Relaxed structures: Pmmn CrSBr(001) on Fm-3m CaO(100)

3 cells of CrSBr(001) on 4 of CaO(100), with [100] along [011]; the film is strained by −3.9% and −4.8% in the plane and +4.8% along its normal. The learned potential PET-MAD placed the film on the substrate, for up to three pairs of terminations. DFT then relaxed up to 6 Å on each side of the interface, with the rest of the substrate held and the rest of the film rigid, and the same atoms of each slab alone.

The interface (18 Br, 32 Ca, 18 Cr, 32 O and 18 S atoms), relaxed in r2SCAN+rVV10:
118
Lattice="3.3892 0 0 0 13.5567 0 0 0 56" pbc="T T F"
Ca 1.695 1.692 6.772
O 3.389 3.386 6.803
Ca 1.695 5.081 6.772
O 3.389 6.775 6.803
Ca 1.695 8.47 6.772
O 3.389 10.165 6.803
Ca 1.695 11.859 6.772
O 3.389 13.554 6.803
Ca 0.001 -0.001 9.138
O 1.694 1.694 9.148
Ca 0.001 3.388 9.138
O 1.694 5.084 9.148
Ca 0.001 6.777 9.138
O 1.694 8.473 9.148
Ca 0.001 10.166 9.138
O 1.694 11.862 9.148
O 0 0 11.53
Ca 1.695 1.695 11.53
O 0 3.389 11.53
Ca 1.695 5.084 11.53
O 0 6.778 11.53
Ca 1.695 8.473 11.53
O 0 10.167 11.53
Ca 1.695 11.862 11.53
Ca 0 0 13.926
O 1.695 1.695 13.926
Ca 0 3.389 13.926
O 1.695 5.084 13.926
Ca 0 6.778 13.926
O 1.695 8.473 13.926
Ca 0 10.167 13.926
O 1.695 11.862 13.926
O 0 0 16.323
Ca 1.695 1.695 16.323
O 0 3.389 16.323
Ca 1.695 5.084 16.323
O 0 6.778 16.323
Ca 1.695 8.473 16.323
O 0 10.167 16.323
Ca 1.695 11.862 16.323
Ca 0 0 18.719
O 1.695 1.695 18.719
Ca 0 3.389 18.719
O 1.695 5.084 18.719
Ca 0 6.778 18.719
O 1.695 8.473 18.719
Ca 0 10.167 18.719
O 1.695 11.862 18.719
O 0.001 0.001 21.115
Ca 1.695 1.697 21.111
O 0.001 3.391 21.122
Ca 1.695 5.085 21.119
O 0.001 6.779 21.128
Ca 1.695 8.473 21.119
O 0.001 10.167 21.121
Ca 1.696 11.861 21.111
O 1.696 1.697 23.437
O 1.695 5.086 23.45
O 1.696 8.473 23.449
O 1.696 11.863 23.436
Ca 0.002 0.001 23.483
Ca 0.001 3.382 23.501
Ca 0.001 6.78 23.508
Ca 0.002 10.178 23.5
Br 3.384 0.031 26.689
Br 3.384 4.579 26.66
Br 3.384 9.034 26.662
Cr 1.689 0.029 28.526
Cr 1.689 4.549 28.511
Cr 1.689 9.066 28.512
S 1.689 2.289 28.99
S 1.689 6.807 28.993
S 1.689 11.325 28.99
S 3.384 0.028 30.184
S 3.384 4.548 30.174
S 3.384 9.066 30.175
Cr 3.384 2.29 30.657
Cr 3.384 6.807 30.657
Cr 3.384 11.323 30.657
Br 1.689 2.288 32.477
Br 1.689 6.807 32.477
Br 1.689 11.326 32.477
Br 3.384 0.028 34.993
Br 3.384 4.547 34.993
Br 3.384 9.066 34.993
Cr 1.689 0.028 36.855
Cr 1.689 4.547 36.855
Cr 1.689 9.066 36.855
S 1.689 2.288 37.279
S 1.689 6.807 37.279
S 1.689 11.326 37.279
S 3.384 0.028 38.544
S 3.384 4.547 38.544
S 3.384 9.066 38.544
Cr 3.384 2.288 38.968
Cr 3.384 6.807 38.968
Cr 3.384 11.326 38.968
Br 1.689 2.288 40.83
Br 1.689 6.807 40.83
Br 1.689 11.326 40.83
Br 3.384 0.028 43.346
Br 3.384 4.547 43.346
Br 3.384 9.066 43.346
Cr 1.689 0.028 45.208
Cr 1.689 4.547 45.208
Cr 1.689 9.066 45.208
S 1.689 2.288 45.632
S 1.689 6.807 45.632
S 1.689 11.326 45.632
S 3.384 0.028 46.897
S 3.384 4.547 46.897
S 3.384 9.066 46.897
Cr 3.384 2.288 47.321
Cr 3.384 6.807 47.321
Cr 3.384 11.326 47.321
Br 1.689 2.288 49.182
Br 1.689 6.807 49.182
Br 1.689 11.326 49.182

The strained slab of Pmmn CrSBr(001) alone (18 Br, 18 Cr and 18 S atoms), relaxed in r2SCAN+rVV10:
54
Lattice="3.3892 0 0 0 13.5567 0 0 0 35.84" pbc="T T F"
Br 3.383 0.03 6.688
Br 3.383 4.549 6.688
Br 3.383 9.068 6.688
Cr 1.689 0.028 8.513
Cr 1.689 4.547 8.513
Cr 1.689 9.066 8.513
S 1.689 2.288 8.995
S 1.689 6.807 8.995
S 1.689 11.326 8.995
S 3.383 0.027 10.175
S 3.383 4.546 10.175
S 3.383 9.065 10.175
Cr 3.383 2.287 10.657
Cr 3.383 6.806 10.657
Cr 3.383 11.325 10.657
Br 1.689 2.288 12.485
Br 1.689 6.807 12.485
Br 1.689 11.326 12.485
Br 3.383 0.028 15.002
Br 3.383 4.547 15.002
Br 3.383 9.066 15.002
Cr 1.689 0.028 16.864
Cr 1.689 4.547 16.864
Cr 1.689 9.066 16.864
S 1.689 2.288 17.287
S 1.689 6.807 17.287
S 1.689 11.326 17.287
S 3.383 0.028 18.553
S 3.383 4.547 18.553
S 3.383 9.066 18.553
Cr 3.383 2.288 18.976
Cr 3.383 6.807 18.976
Cr 3.383 11.326 18.976
Br 1.689 2.288 20.838
Br 1.689 6.807 20.838
Br 1.689 11.326 20.838
Br 3.383 0.028 23.355
Br 3.383 4.547 23.355
Br 3.383 9.066 23.355
Cr 1.689 0.028 25.217
Cr 1.689 4.547 25.217
Cr 1.689 9.066 25.217
S 1.689 2.288 25.64
S 1.689 6.807 25.64
S 1.689 11.326 25.64
S 3.383 0.028 26.906
S 3.383 4.547 26.906
S 3.383 9.066 26.906
Cr 3.383 2.288 27.329
Cr 3.383 6.807 27.329
Cr 3.383 11.326 27.329
Br 1.689 2.288 29.191
Br 1.689 6.807 29.191
Br 1.689 11.326 29.191
